Relaxed point defects in LaNb3O9 (C2/m)

Each is one defect in a periodic cell, named by the atoms that it adds and removes. Nearby atoms may have rearranged, and its site needn't be the most stable one. Unless it was free, the lattice is the bulk crystal's, which may come from another functional.

Nb in place of one O atom (La6Nb19O53, charge +4, atomic moments summing to 0.9 μB), loosely relaxed in r2SCAN:
78
Lattice="-5.5969 0 7.9784 -8.3478 8.3061 0.0385 -8.3478 -8.3061 0.0385" pbc="T T T"
O -2.992 -2.73 0.025
O -13.78 -2.867 0.093
La -5.517 -2.75 0.085
Nb -10.77 0.002 0.076
O -5.314 -0.023 0.079
La -5.521 2.715 0.076
O -12.189 -1.245 1.509
O -12.187 1.239 1.508
O -9.736 -1.269 1.587
O -9.743 1.248 1.593
O -9.805 -7.002 1.678
O -6.903 1.438 1.747
O -6.874 -1.474 1.776
O -15.076 1.305 1.768
O -4.162 -1.372 1.926
O -15.125 -1.303 1.918
Nb -16.633 -0.077 1.92
O -4.205 1.414 1.899
Nb -8.425 2.732 1.949
O -9.717 6.935 1.854
O -12.486 -4.121 2.025
O -9.857 -4.089 2.004
O -6.91 -4.121 2.046
Nb -8.43 -2.759 1.955
O -12.499 4.137 2.017
O -9.861 4.071 2.012
Nb -5.678 -0.006 2.136
O -6.894 4.087 2.077
Nb -11.019 -5.686 2.241
Nb -13.965 -2.887 2.206
Nb -14.011 2.816 2.173
Nb -11.088 5.597 2.266
Nb -11.061 -0.003 2.57
O -16.714 0.529 3.775
O -8.486 -2.479 3.895
O -8.52 2.473 3.904
O -5.644 0.045 4.022
O -10.865 -5.815 4.12
O -13.889 -2.451 4.083
O -13.881 2.454 4.069
O -10.912 5.779 4.132
O -11.901 0.034 4.239
Nb -16.728 0.002 5.537
Nb -8.439 -2.685 5.756
Nb -8.424 2.655 5.767
Nb -5.64 -0.025 5.917
Nb -11.313 -5.468 5.979
O -15.491 -4.065 5.965
O -12.574 -4.123 5.962
Nb -14.079 -2.749 5.98
Nb -14.078 2.73 5.958
O -15.467 4.066 5.97
O -12.564 4.088 6.011
Nb -11.304 5.44 5.999
O -9.77 -4.119 6.094
O -9.823 -1.343 6.084
Nb -11.421 -0.007 6.108
O -9.846 1.352 6.123
O -9.793 4.122 6.129
O -12.412 -7.007 6.171
O -7.033 -1.354 6.183
O -7.05 1.341 6.189
O -12.452 6.983 6.164
O -12.527 -1.518 6.447
O -15.379 -1.273 6.439
O -17.877 -1.285 6.511
O -15.375 1.273 6.466
O -12.554 1.48 6.48
O -17.831 1.224 6.611
La -16.766 -3.136 8.022
O -14.005 -3.018 7.997
O -22.194 0.019 8.005
La -19.583 -0.037 8.003
La -8.416 -0.021 7.966
O -8.611 2.779 7.986
O -19.328 2.934 8.031
O -14.023 3.014 8.011
La -16.756 3.142 8.016

Nb in place of one O atom (La6Nb19O53, charge +6, atomic moments summing to 0.9 μB), loosely relaxed in r2SCAN:
78
Lattice="-5.5969 0 7.9784 -8.3478 8.3061 0.0385 -8.3478 -8.3061 0.0385" pbc="T T T"
La -2.878 0.043 0.023
O -2.925 2.908 0.019
O -8.293 -2.846 0.052
O -5.605 0.059 0.067
O -8.353 2.688 0.057
La -5.597 2.691 0.095
La -11.135 -2.819 0.216
La -5.559 -2.726 0.194
La -11.05 2.794 0.24
La -13.882 -0.061 0.283
O -9.806 -6.952 1.655
O -4.145 -1.324 1.662
O -4.191 1.386 1.686
O -9.795 7.01 1.663
O -9.782 -1.449 1.814
O -12.497 1.394 1.823
O -6.893 4.109 1.766
O -12.544 -4.155 1.911
O -6.9 -4.139 1.883
O -12.53 -1.385 1.925
O -9.792 1.445 1.903
O -6.832 -1.446 2.014
O -15.312 -1.327 2.024
O -15.227 1.334 1.97
O -9.803 4.13 1.988
Nb -11.077 -5.558 2.139
O -9.834 -4.089 2.117
O -6.875 1.441 2.088
O -12.531 4.178 2.073
Nb -11.025 5.595 2.122
Nb -8.301 -2.811 2.154
Nb -5.61 0.015 2.212
Nb -16.677 0.096 2.167
Nb -8.302 2.808 2.165
Nb -13.976 -2.762 2.303
Nb -10.999 -0.022 2.263
Nb -13.88 2.79 2.329
O -11.167 -6.284 3.985
O -8.262 -2.588 4.034
O -17.25 0.2 4.006
O -8.367 2.875 4.036
O -11.288 6.132 3.983
O -13.965 -2.817 4.115
O -11.025 -0.033 4.104
O -4.896 0.083 4.061
O -13.959 2.675 4.133
Nb -19.388 -0.072 4.601
O -9.937 -4.033 5.645
O -18.081 -1.367 5.823
Nb -11.13 -5.403 5.9
O -12.826 -4.595 5.941
Nb -8.38 -2.764 5.916
Nb -8.38 2.713 5.929
Nb -16.547 -0.09 6.04
Nb -11.344 -0.081 6.039
Nb -5.687 -0.069 6.026
O -6.904 1.425 5.986
O -9.957 4.068 6.024
Nb -11.233 5.437 5.985
Nb -13.976 -2.98 6.105
O -15.206 -1.328 6.069
O -12.501 1.468 6.128
O -15.673 1.622 6.111
Nb -14.028 2.769 6.113
O -12.723 4.298 6.088
O -12.165 7.397 6.092
O -15.624 -3.938 6.233
O -12.378 -1.668 6.154
O -6.989 -1.347 6.223
O -18.668 1.06 6.17
O -15.472 4.146 6.24
O -9.732 1.363 6.259
O -9.72 -1.344 6.366
O -10.894 -5.367 7.817
O -13.687 -8.138 7.883
O -19.322 -2.624 7.929
O -16.913 -0.078 7.924
O -8.671 -3.055 7.986

Nb in place of one La atom (La5Nb19O54, charge +2), loosely relaxed in r2SCAN:
78
Lattice="-5.5969 0 7.9784 -8.3478 8.3061 0.0385 -8.3478 -8.3061 0.0385" pbc="T T T"
O -2.931 -2.785 0.035
La -5.513 -2.669 0.048
O -0.266 -0.156 0.002
O -3.051 2.935 0.07
La -11.004 2.958 0.062
O -12.826 -1.122 1.466
O -14.915 1.004 1.511
O -6.964 -4.216 1.712
O -4.175 1.361 1.736
O -9.987 -1.522 1.807
O -6.913 1.379 1.761
O -9.718 -6.955 1.856
O -9.73 -4.153 1.857
O -15.509 -1.65 1.928
O -4.225 -1.42 1.885
O -12.489 1.378 1.876
O -9.716 1.388 1.938
O -12.583 4.111 1.915
Nb -8.348 -2.718 1.971
O -6.866 -1.469 2
Nb -16.496 -0.094 1.953
O -6.768 4.021 1.97
O -9.81 4.083 1.957
O -9.871 7.029 1.99
Nb -10.952 -5.583 2.069
O -12.372 -3.931 2.101
Nb -8.253 2.849 2.055
Nb -13.84 -2.726 2.153
Nb -10.987 0.073 2.195
Nb -5.584 0.052 2.224
Nb -13.97 2.811 2.185
Nb -11.035 5.618 2.232
O -8.447 -2.795 3.928
O -16.642 0.112 3.939
O -11.313 -5.7 4.014
O -11.16 -0.032 4.05
O -14.074 2.627 4.028
O -8.316 2.647 3.974
O -13.913 -2.594 4.071
O -5.486 0.264 4.092
O -11.058 5.624 4.125
Nb -8.33 -2.656 5.798
Nb -16.62 0.072 5.799
Nb -8.442 2.767 5.837
Nb -11.222 -5.482 5.855
Nb -14.047 -2.829 5.982
O -7.105 -1.264 5.991
Nb -11.344 -0.037 6.005
Nb -13.943 2.872 5.998
O -12.425 4.001 6.034
O -9.649 4.267 6.016
Nb -11.305 5.672 6.047
O -12.482 -1.545 6.131
Nb -5.547 0.131 6.056
O -15.357 1.381 6.15
O -15.451 4.089 6.115
O -12.796 6.756 6.116
O -15.353 -4.18 6.233
O -9.851 -4.177 6.165
O -15.614 -1.539 6.193
O -9.793 -1.424 6.178
O -18.111 1.359 6.179
O -12.562 1.386 6.231
O -9.783 1.388 6.248
O -7.009 1.401 6.246
O -12.605 -4.255 6.273
O -12.209 -7.267 6.56
O -18.395 -1.112 6.613
La -16.805 -2.844 8.005
O -13.948 -2.626 7.997
O -11.043 -0.14 7.991
La -8.384 -0.057 7.983
O -16.918 0.353 8.024
Nb -18.905 0.515 8.023
O -19.119 2.533 8.024
La -11.161 2.733 8
O -13.993 2.855 7.998
O -11.026 5.159 7.987
